Relaxed structures: Fm-3m CaF2(110) on C2/m AlNbO4(20-1)

4 cells of CaF2(110) on 3 of AlNbO4(20-1), with [1-10] along [1-12]; the film is strained by +4.9% and −4.8% in the plane and +0.5% along its normal. The learned potential PET-MAD placed the film on the substrate, for up to three pairs of terminations. DFT then relaxed up to 6 Å on each side of the interface, with the rest of the substrate held and the rest of the film rigid, and the same atoms of each slab alone.

The interface (24 Al, 40 Ca, 80 F, 24 Nb and 96 O atoms), relaxed in r2SCAN+rVV10:
264
Lattice="-1.8774 7.3836 0 -11.2646 0 0 0 0 56" pbc="T T F"
O -11.264 5.112 7.539
O -7.509 5.112 7.539
O -3.754 5.112 7.539
Nb -9.386 5.038 8.258
Nb -5.631 5.038 8.258
Nb -1.876 5.038 8.258
O -9.387 3.496 9.155
O -5.632 3.496 9.155
O -1.877 3.496 9.155
O -9.39 6.371 9.42
O -5.635 6.371 9.42
O -1.881 6.371 9.42
O -11.265 1.669 10.088
O -7.51 1.669 10.088
O -3.755 1.669 10.088
Al -9.387 2.072 10.308
Al -5.632 2.072 10.308
Al -1.877 2.072 10.308
Al -11.264 0.053 10.988
Al -7.509 0.053 10.988
Al -3.754 0.053 10.988
O -9.387 0.377 11.187
O -5.632 0.377 11.187
O -1.877 0.377 11.187
O -9.387 2.94 11.896
O -5.633 2.94 11.896
O -1.878 2.94 11.896
O -9.388 5.833 11.941
O -5.633 5.833 11.941
O -1.878 5.833 11.941
O -11.265 0.974 12.778
O -7.51 0.974 12.778
O -3.755 0.974 12.778
Nb -9.387 4.42 13.037
Nb -5.632 4.42 13.037
Nb -1.877 4.42 13.037
Nb -9.388 1.071 13.328
Nb -5.633 1.071 13.328
Nb -1.878 1.071 13.328
O -11.265 4.503 13.598
O -7.51 4.503 13.598
O -3.755 4.503 13.598
O -11.265 7.04 14.425
O -7.51 7.04 14.425
O -3.755 7.04 14.425
O -9.387 2.557 14.454
O -5.632 2.557 14.454
O -1.877 2.557 14.454
O -9.387 5.062 15.127
O -5.632 5.062 15.127
O -1.877 5.062 15.127
Al -11.265 5.431 15.304
Al -7.51 5.431 15.304
Al -3.755 5.431 15.304
Al -9.387 3.363 16.111
Al -5.632 3.363 16.111
Al -1.877 3.363 16.111
O -11.265 3.732 16.288
O -7.51 3.732 16.288
O -3.755 3.732 16.288
O -9.387 1.754 16.99
O -5.632 1.754 16.99
O -1.877 1.754 16.99
O -11.265 6.237 16.961
O -7.51 6.237 16.961
O -3.755 6.237 16.961
O -9.387 4.29 17.818
O -5.632 4.29 17.818
O -1.877 4.29 17.818
Nb -9.387 0.342 18.094
Nb -5.632 0.342 18.094
Nb -1.877 0.342 18.094
Nb -11.265 4.408 18.371
Nb -7.51 4.408 18.371
Nb -3.755 4.408 18.371
O -11.265 0.459 18.646
O -7.51 0.459 18.646
O -3.755 0.459 18.646
O -11.265 2.995 19.474
O -7.51 2.995 19.474
O -3.755 2.995 19.474
O -11.265 5.896 19.504
O -7.51 5.896 19.504
O -3.755 5.896 19.504
O -9.387 1.018 20.177
O -5.632 1.018 20.177
O -1.877 1.018 20.177
Al -11.265 1.387 20.353
Al -7.51 1.387 20.353
Al -3.755 1.387 20.353
Al -11.265 6.702 21.161
Al -7.51 6.702 21.161
Al -3.755 6.702 21.161
O -9.387 7.071 21.337
O -5.632 7.071 21.337
O -1.877 7.071 21.337
O -11.265 2.193 22.01
O -7.51 2.193 22.01
O -3.755 2.193 22.01
O -11.265 5.094 22.039
O -7.51 5.094 22.039
O -3.755 5.094 22.039
O -9.382 0.241 22.869
O -1.881 0.247 22.862
O -5.635 0.252 22.863
Nb -11.262 3.684 23.14
Nb -7.506 3.681 23.143
Nb -3.758 3.683 23.141
Nb -11.266 0.349 23.406
Nb -7.507 0.344 23.425
Nb -3.757 0.34 23.418
O -9.377 3.794 23.691
O -5.637 3.774 23.7
O -1.88 3.779 23.669
O -9.366 6.32 24.532
O -5.651 6.286 24.475
O -1.887 6.309 24.485
O -11.266 1.822 24.559
O -7.511 1.825 24.577
O -3.751 1.794 24.602
O -11.268 4.383 25.215
O -3.747 4.381 25.244
O -7.512 4.393 25.312
Al -1.869 4.723 25.446
Al -9.405 4.706 25.472
Al -5.619 4.714 25.488
Al -11.282 2.693 26.141
Al -7.518 2.686 26.173
Al -3.734 2.705 26.167
O -9.417 3.093 26.384
O -5.618 3.094 26.397
O -1.867 3.127 26.365
O -5.435 5.842 26.983
O -1.792 5.78 26.997
O -9.62 5.716 27.059
O -11.361 1.284 27.291
O -7.58 1.287 27.345
O -3.621 1.407 27.466
Nb -9.398 7.075 28.177
Nb -5.603 7.144 28.186
Nb -1.881 7.11 28.164
O -7.494 6.972 28.386
O -3.663 6.87 28.969
O -11.363 7.196 28.965
F -4.03 0.08 30.333
F -9.141 6.552 30.259
F -10.594 2.046 31.022
Ca -3.395 2.51 31.03
F -5.139 3.926 31.043
F -2.532 4.613 31.019
Ca -8.924 0.553 31.126
F -7.987 2.735 31.057
Ca -9.729 4.147 31.055
Ca -4.206 6.106 31.122
F -1.858 0.978 31.36
F -11.264 5.684 31.37
Ca -6.556 3.335 32.735
F -4.77 1.8 32.759
F -8.348 4.875 32.754
F -7.414 0.913 32.878
F -5.699 5.726 32.893
Ca -0.493 1.526 33.005
F -2.29 2.965 33.037
F -10.832 3.695 33.043
Ca -1.37 5.132 33.005
Ca -7.485 7.026 32.969
F -10.01 0.143 33.068
F -3.114 6.521 33.064
F -7.798 2.846 34.764
F -5.317 3.813 34.774
F -4.379 0.155 34.864
Ca -8.667 0.56 34.878
F -1.755 0.996 34.899
Ca -3.527 2.419 34.882
Ca -9.588 4.245 34.884
F -11.361 5.667 34.897
Ca -4.446 6.1 34.882
F -8.729 6.509 34.865
F -10.432 1.99 34.952
F -2.682 4.672 34.951
F -9.933 0.07 36.797
F -7.404 1.055 36.797
Ca -0.455 1.485 36.797
F -4.77 1.916 36.797
F -2.241 2.901 36.797
Ca -6.557 3.331 36.797
F -10.872 3.762 36.797
F -8.342 4.747 36.797
Ca -1.394 5.177 36.797
F -5.709 5.607 36.797
F -3.179 6.593 36.797
Ca -7.495 7.023 36.797
F -4.353 0.132 38.725
Ca -8.669 0.562 38.725
F -1.72 0.993 38.725
F -10.454 1.978 38.725
Ca -3.506 2.408 38.725
F -7.821 2.839 38.725
F -5.292 3.824 38.725
Ca -9.607 4.254 38.725
F -2.658 4.685 38.725
F -11.393 5.67 38.725
Ca -4.444 6.1 38.725
F -8.76 6.53 38.725
F -9.933 0.07 40.654
F -7.404 1.055 40.654
Ca -0.455 1.485 40.654
F -4.77 1.916 40.654
F -2.241 2.901 40.654
Ca -6.557 3.331 40.654
F -10.872 3.762 40.654
F -8.342 4.747 40.654
Ca -1.394 5.177 40.654
F -5.709 5.607 40.654
F -3.179 6.593 40.654
Ca -7.495 7.023 40.654
F -4.353 0.132 42.583
Ca -8.669 0.562 42.583
F -1.72 0.993 42.583
F -10.454 1.978 42.583
Ca -3.506 2.408 42.583
F -7.821 2.839 42.583
F -5.292 3.824 42.583
Ca -9.607 4.254 42.583
F -2.658 4.685 42.583
F -11.393 5.67 42.583
Ca -4.444 6.1 42.583
F -8.76 6.53 42.583
F -9.928 0.068 44.522
F -7.407 1.056 44.522
Ca -0.455 1.484 44.486
F -4.765 1.913 44.522
F -2.244 2.902 44.522
Ca -6.556 3.33 44.486
F -10.866 3.759 44.522
F -8.346 4.748 44.522
Ca -1.393 5.176 44.486
F -5.703 5.605 44.522
F -3.183 6.594 44.522
Ca -7.495 7.022 44.486
F -4.348 0.125 46.413
F -1.728 0.994 46.415
F -10.449 1.971 46.413
F -7.83 2.84 46.415
F -5.286 3.817 46.413
F -2.667 4.686 46.415
F -11.388 5.663 46.413
F -8.768 6.532 46.415
Ca -8.67 0.56 46.52
Ca -3.507 2.406 46.52
Ca -9.609 4.252 46.52
Ca -4.446 6.098 46.52
Ca -0.455 1.482 48.2
Ca -6.557 3.328 48.2
Ca -1.394 5.174 48.2
Ca -7.496 7.019 48.2
F -9.997 0.013 48.384
F -7.337 1.106 48.389
F -4.834 1.859 48.384
F -2.174 2.952 48.389
F -10.936 3.704 48.384
F -8.275 4.798 48.389
F -5.773 5.55 48.384
F -3.112 6.644 48.389

The strained slab of Fm-3m CaF2(110) alone (40 Ca and 80 F atoms), relaxed in r2SCAN+rVV10:
120
Lattice="-1.8774 7.3836 0 -11.2646 0 0 0 0 30.72" pbc="T T F"
F -4.291 0.188 6.689
F -1.786 0.942 6.69
F -10.392 2.034 6.689
F -7.888 2.787 6.69
F -5.23 3.88 6.689
F -2.724 4.633 6.689
F -11.332 5.726 6.689
F -8.826 6.48 6.689
Ca -8.671 0.565 6.858
Ca -3.508 2.411 6.858
Ca -9.61 4.257 6.858
Ca -4.447 6.102 6.858
Ca -0.457 1.488 8.543
Ca -6.559 3.334 8.544
Ca -1.396 5.18 8.543
Ca -7.498 7.026 8.543
F -9.944 0.079 8.646
F -7.398 1.052 8.647
F -4.781 1.924 8.646
F -2.235 2.899 8.646
F -10.883 3.769 8.646
F -8.337 4.744 8.647
F -5.72 5.616 8.647
F -3.174 6.59 8.647
F -4.357 0.137 10.537
F -1.72 0.995 10.537
F -10.459 1.983 10.538
F -7.822 2.841 10.537
F -5.296 3.829 10.537
F -2.659 4.686 10.538
F -11.398 5.675 10.537
F -8.761 6.532 10.537
Ca -8.671 0.566 10.572
Ca -3.508 2.412 10.572
Ca -9.61 4.258 10.572
Ca -4.447 6.104 10.572
F -9.936 0.074 12.468
F -7.406 1.059 12.468
Ca -0.458 1.49 12.468
F -4.773 1.92 12.468
F -2.244 2.905 12.468
Ca -6.559 3.336 12.468
F -10.875 3.766 12.468
F -8.345 4.751 12.468
Ca -1.396 5.181 12.468
F -5.712 5.612 12.468
F -3.182 6.597 12.468
Ca -7.498 7.027 12.468
F -4.356 0.136 14.397
Ca -8.671 0.567 14.397
F -1.722 0.997 14.397
F -10.457 1.982 14.397
Ca -3.509 2.413 14.397
F -7.824 2.843 14.397
F -5.294 3.828 14.397
Ca -9.61 4.258 14.397
F -2.661 4.689 14.397
F -11.396 5.674 14.397
Ca -4.447 6.104 14.397
F -8.763 6.535 14.397
F -9.936 0.074 16.326
F -7.406 1.059 16.326
Ca -0.458 1.49 16.326
F -4.773 1.92 16.326
F -2.244 2.905 16.326
Ca -6.559 3.336 16.326
F -10.875 3.766 16.326
F -8.345 4.751 16.326
Ca -1.396 5.181 16.326
F -5.712 5.612 16.326
F -3.182 6.597 16.326
Ca -7.498 7.027 16.326
F -4.356 0.136 18.254
Ca -8.671 0.567 18.254
F -1.722 0.997 18.254
F -10.457 1.982 18.254
Ca -3.509 2.413 18.254
F -7.824 2.843 18.254
F -5.294 3.828 18.254
Ca -9.61 4.258 18.254
F -2.661 4.689 18.254
F -11.396 5.674 18.254
Ca -4.447 6.104 18.254
F -8.763 6.535 18.254
F -9.93 0.072 20.194
F -7.41 1.06 20.193
Ca -0.457 1.489 20.158
F -4.767 1.918 20.194
F -2.247 2.906 20.193
Ca -6.559 3.335 20.158
F -10.869 3.763 20.194
F -8.349 4.752 20.193
Ca -1.396 5.181 20.158
F -5.706 5.609 20.194
F -3.186 6.598 20.193
Ca -7.498 7.026 20.158
F -4.35 0.129 22.085
F -1.731 0.998 22.086
F -10.452 1.975 22.085
F -7.832 2.844 22.086
F -5.289 3.821 22.085
F -2.669 4.69 22.086
F -11.391 5.667 22.085
F -8.771 6.536 22.086
Ca -8.673 0.564 22.192
Ca -3.51 2.41 22.192
Ca -9.611 4.256 22.192
Ca -4.448 6.102 22.192
Ca -0.458 1.486 23.871
Ca -6.56 3.332 23.871
Ca -1.397 5.178 23.871
Ca -7.498 7.024 23.871
F -10 0.017 24.055
F -7.339 1.111 24.06
F -4.837 1.863 24.055
F -2.176 2.956 24.06
F -10.939 3.709 24.055
F -8.278 4.802 24.06
F -5.776 5.555 24.055
F -3.115 6.648 24.06
